Relaxed crystal structures

Ca2ZrO4 (Pbca), relaxed in r2SCAN:
{"group": "Pbca", "cell": {"a": 5.672, "b": 5.816, "c": 11.81}, "sites": [["Ca", "8c", 0.0105, 0.0573, 0.3449], ["Zr", "4a", 0, 0, 0], ["O", "8c", 0.1954, 0.3027, 0.0354], ["O", "8c", -0.1001, -0.0449, 0.1685]]}

Hf2ZrN4 (Pnma), relaxed in r2SCAN:
{"group": "Pnma", "cell": {"a": 9.845, "b": 3.243, "c": 10.727}, "sites": [["Hf", "4c", 0.0698, 0.25, 0.1254], ["Zr", "4c", 0.1072, 0.25, 0.5934], ["Hf", "4c", 0.2258, 0.25, 0.8551], ["N", "4c", 0.0109, 0.25, 0.7775], ["N", "4c", 0.2587, 0.25, 0.2172], ["N", "4c", 0.3583, 0.25, 0.4833], ["N", "4c", 0.3962, 0.25, 0.9698]]}
